Relaxed structures: Pm-3m HfIr3(100) on P63/mmc NiSb(10-10)

4 cells of HfIr3(100) on 3 of NiSb(10-10), with [010] along [1-210]; the film is strained by −0.3% and −2.5% in the plane and +1.3% along its normal. The learned potential PET-MAD placed the film on the substrate, for up to three pairs of terminations. DFT then relaxed up to 6 Å on each side of the interface, with the rest of the substrate held and the rest of the film rigid, and the same atoms of each slab alone.

The interface (12 Hf, 36 Ir, 24 Ni and 24 Sb atoms), relaxed in r2SCAN+rVV10:
96
Lattice="3.9148 0 0 0 15.3045 0 0 0 38.4" pbc="T T F"
Sb 0.001 1.274 7.257
Sb 0.001 6.376 7.257
Sb 0.001 11.477 7.257
Ni 1.956 0.03 8.417
Ni 1.958 2.518 8.416
Ni 1.956 5.131 8.417
Ni 1.958 7.62 8.416
Ni 1.956 10.233 8.417
Ni 1.958 12.722 8.416
Sb 3.914 3.825 9.341
Sb 3.914 8.927 9.341
Sb 3.914 14.028 9.341
Sb 1.957 1.275 10.617
Sb 1.957 6.377 10.617
Sb 1.957 11.478 10.617
Ni 0.001 2.559 11.691
Ni 3.914 5.094 11.69
Ni 0.001 7.66 11.691
Ni 3.914 10.195 11.69
Ni 0.001 12.762 11.691
Ni 3.914 15.297 11.69
Sb 1.957 3.826 12.81
Sb 1.957 8.928 12.81
Sb 1.957 14.029 12.81
Sb 0 1.275 13.941
Sb 0 6.377 13.941
Sb 0 11.478 13.941
Ni 1.961 5.083 14.983
Ni 1.961 7.67 14.984
Ni 1.942 0.001 15.107
Ni 1.966 2.529 15.133
Ni 1.966 10.224 15.134
Ni 1.942 12.752 15.106
Sb 0.009 3.819 16.142
Sb 0.009 8.934 16.143
Sb 3.897 14.027 16.178
Sb 2.035 6.375 17.16
Sb 1.94 1.454 17.516
Sb 1.941 11.297 17.519
Ni 0.091 5.104 18.259
Ni 0.091 7.646 18.258
Ni 3.87 0.091 18.358
Ni 3.871 12.66 18.36
Sb 1.88 14.03 19.12
Ni 0.128 2.427 19.276
Ni 0.126 10.321 19.274
Sb 2.064 4.284 19.505
Sb 2.064 8.461 19.505
Ir 0.141 0.625 21.202
Ir 2.096 2.368 21.221
Ir 0.125 4.414 21.246
Ir 0.125 8.329 21.246
Ir 2.095 10.377 21.221
Ir 0.141 12.119 21.203
Ir 2.092 6.372 21.275
Ir 2.137 14.024 21.531
Ir 0.14 2.528 23.207
Hf 2.093 4.425 23.248
Ir 0.138 6.372 23.178
Hf 2.093 8.319 23.248
Ir 0.14 10.215 23.207
Hf 2.103 0.651 23.337
Hf 2.103 12.092 23.337
Ir 0.166 14.024 23.269
Ir 2.101 2.56 25.248
Ir 0.142 4.464 25.223
Ir 2.099 6.372 25.208
Ir 0.142 8.279 25.223
Ir 2.101 10.183 25.249
Ir 0.146 0.639 25.27
Ir 0.146 12.104 25.27
Ir 2.106 14.024 25.276
Hf 2.101 0.633 27.216
Hf 2.101 4.459 27.216
Hf 2.101 8.285 27.216
Hf 2.101 12.111 27.216
Ir 0.145 2.545 27.255
Ir 0.145 6.371 27.255
Ir 0.145 10.197 27.255
Ir 0.145 14.024 27.255
Ir 0.148 0.632 29.245
Ir 2.106 2.543 29.235
Ir 0.148 4.458 29.245
Ir 2.106 6.369 29.235
Ir 0.148 8.284 29.245
Ir 2.106 10.195 29.235
Ir 0.148 12.11 29.245
Ir 2.106 14.021 29.235
Hf 2.105 0.631 31.195
Ir 0.148 2.542 31.177
Hf 2.105 4.457 31.195
Ir 0.148 6.368 31.177
Hf 2.105 8.283 31.195
Ir 0.148 10.194 31.177
Hf 2.105 12.109 31.195
Ir 0.148 14.02 31.177

The strained slab of Pm-3m HfIr3(100) alone (12 Hf and 36 Ir atoms), relaxed in r2SCAN+rVV10:
48
Lattice="3.9148 0 0 0 15.3045 0 0 0 23.04" pbc="T T F"
Ir 0.151 0.632 6.569
Ir 2.109 2.543 6.579
Ir 0.151 4.458 6.569
Ir 2.109 6.369 6.579
Ir 0.151 8.285 6.569
Ir 2.109 10.195 6.579
Ir 0.151 12.11 6.569
Ir 2.109 14.021 6.579
Hf 2.108 0.631 8.508
Ir 0.151 2.544 8.495
Hf 2.108 4.457 8.508
Ir 0.151 6.37 8.494
Hf 2.108 8.283 8.508
Ir 0.151 10.196 8.495
Hf 2.108 12.109 8.508
Ir 0.151 14.022 8.494
Ir 0.151 0.631 10.492
Ir 2.108 2.544 10.498
Ir 0.151 4.457 10.492
Ir 2.108 6.37 10.498
Ir 0.151 8.283 10.492
Ir 2.108 10.196 10.498
Ir 0.151 12.11 10.492
Ir 2.108 14.023 10.498
Hf 2.107 0.632 12.461
Ir 0.151 2.544 12.5
Hf 2.107 4.458 12.461
Ir 0.151 6.37 12.5
Hf 2.107 8.284 12.461
Ir 0.151 10.196 12.5
Hf 2.107 12.11 12.461
Ir 0.151 14.022 12.5
Ir 0.154 0.63 14.49
Ir 2.112 2.542 14.48
Ir 0.154 4.457 14.49
Ir 2.112 6.368 14.48
Ir 0.154 8.283 14.49
Ir 2.112 10.194 14.48
Ir 0.154 12.109 14.49
Ir 2.112 14.02 14.48
Hf 2.11 0.63 16.44
Ir 0.154 2.54 16.422
Hf 2.11 4.456 16.44
Ir 0.154 6.366 16.422
Hf 2.11 8.282 16.44
Ir 0.154 10.193 16.422
Hf 2.11 12.108 16.44
Ir 0.154 14.019 16.422

The interface (12 Hf, 36 Ir, 24 Ni and 24 Sb atoms), relaxed in r2SCAN+rVV10:
96
Lattice="3.9148 0 0 0 15.3045 0 0 0 38.4" pbc="T T F"
Sb 0.001 1.274 7.156
Sb 0.001 6.376 7.156
Sb 0.001 11.477 7.156
Ni 1.956 0.03 8.316
Ni 1.958 2.518 8.315
Ni 1.956 5.131 8.316
Ni 1.958 7.62 8.315
Ni 1.956 10.233 8.316
Ni 1.958 12.722 8.315
Sb 3.914 3.825 9.239
Sb 3.914 8.927 9.239
Sb 3.914 14.028 9.239
Sb 1.957 1.275 10.515
Sb 1.957 6.377 10.515
Sb 1.957 11.478 10.515
Ni 0.001 2.559 11.589
Ni 3.914 5.094 11.588
Ni 0.001 7.66 11.589
Ni 3.914 10.195 11.588
Ni 0.001 12.762 11.589
Ni 3.914 15.297 11.588
Sb 1.957 3.826 12.709
Sb 1.957 8.928 12.709
Sb 1.957 14.029 12.709
Sb 0 1.275 13.839
Sb 0 6.377 13.839
Sb 0 11.478 13.839
Ni 1.958 5.091 14.884
Ni 1.958 7.662 14.884
Ni 1.958 0.002 14.994
Ni 1.958 2.531 15.042
Ni 1.958 10.223 15.042
Ni 1.958 12.752 14.993
Sb 0 3.821 16.02
Sb 0 8.932 16.02
Sb 0 14.029 16.035
Sb 1.959 6.377 17.079
Sb 1.958 1.465 17.457
Sb 1.958 11.288 17.457
Ni 0.001 0.05 18.204
Ni 0.001 5.101 18.15
Ni 0.001 7.652 18.15
Ni 0.001 12.704 18.205
Ni 0.002 2.426 19.178
Ni 0.002 10.327 19.178
Sb 1.958 14.029 19.154
Sb 1.959 4.24 19.375
Sb 1.959 8.513 19.375
Hf 0.002 0.617 21.292
Ir 1.959 6.377 21.331
Hf 0.002 12.137 21.292
Ir 1.959 2.514 21.353
Ir 1.959 10.24 21.352
Hf 0.002 4.454 21.497
Hf 0.002 8.3 21.497
Ir 1.959 14.029 21.614
Ir 0.002 2.513 23.329
Ir 0.002 10.241 23.328
Ir 1.959 0.664 23.372
Ir 1.959 4.456 23.37
Ir 0.002 6.377 23.369
Ir 1.959 8.297 23.37
Ir 1.959 12.09 23.372
Ir 0.002 14.029 23.406
Hf 0.002 0.64 25.384
Ir 1.959 2.55 25.383
Hf 0.002 4.455 25.376
Ir 1.959 6.377 25.37
Hf 0.002 8.299 25.376
Ir 1.959 10.204 25.383
Hf 0.002 12.114 25.384
Ir 1.959 14.029 25.403
Ir 1.959 0.637 27.373
Ir 0.003 2.551 27.367
Ir 1.959 4.463 27.373
Ir 0.003 6.377 27.367
Ir 1.959 8.29 27.373
Ir 0.003 10.203 27.367
Ir 1.959 12.116 27.373
Ir 0.003 14.03 27.367
Hf 0.001 0.64 29.332
Hf 0.001 4.466 29.332
Hf 0.001 8.292 29.332
Hf 0.001 12.118 29.332
Ir 1.958 2.551 29.372
Ir 1.958 6.377 29.372
Ir 1.958 10.203 29.372
Ir 1.958 14.029 29.372
Ir 1.961 0.634 31.264
Ir 0.002 2.554 31.258
Ir 1.961 4.46 31.264
Ir 0.002 6.38 31.258
Ir 1.961 8.286 31.264
Ir 0.002 10.206 31.258
Ir 1.961 12.112 31.264
Ir 0.002 14.032 31.258

The strained slab of Pm-3m HfIr3(100) alone (12 Hf and 36 Ir atoms), relaxed in r2SCAN+rVV10:
48
Lattice="3.9148 0 0 0 15.3045 0 0 0 23.04" pbc="T T F"
Hf 0.003 0.638 6.622
Ir 1.961 2.55 6.618
Hf 0.003 4.465 6.622
Ir 1.961 6.377 6.618
Hf 0.003 8.291 6.622
Ir 1.961 10.203 6.618
Hf 0.003 12.117 6.622
Ir 1.961 14.029 6.618
Ir 1.961 0.638 8.563
Ir 0.003 2.551 8.552
Ir 1.961 4.464 8.563
Ir 0.003 6.377 8.552
Ir 1.961 8.29 8.563
Ir 0.003 10.203 8.552
Ir 1.961 12.116 8.563
Ir 0.003 14.029 8.552
Hf 0.003 0.639 10.566
Ir 1.961 2.551 10.551
Hf 0.003 4.465 10.566
Ir 1.961 6.377 10.551
Hf 0.003 8.291 10.566
Ir 1.961 10.203 10.551
Hf 0.003 12.117 10.566
Ir 1.961 14.03 10.551
Ir 1.96 0.638 12.548
Ir 0.004 2.552 12.542
Ir 1.96 4.464 12.548
Ir 0.004 6.378 12.542
Ir 1.96 8.29 12.548
Ir 0.004 10.204 12.542
Ir 1.96 12.117 12.548
Ir 0.004 14.031 12.542
Hf 0.002 0.641 14.507
Ir 1.96 2.552 14.547
Hf 0.002 4.467 14.507
Ir 1.96 6.378 14.547
Hf 0.002 8.293 14.507
Ir 1.96 10.204 14.547
Hf 0.002 12.119 14.507
Ir 1.96 14.03 14.547
Ir 1.962 0.634 16.439
Ir 0.004 2.554 16.433
Ir 1.962 4.46 16.439
Ir 0.004 6.381 16.433
Ir 1.962 8.287 16.439
Ir 0.004 10.207 16.433
Ir 1.962 12.113 16.439
Ir 0.004 14.033 16.433
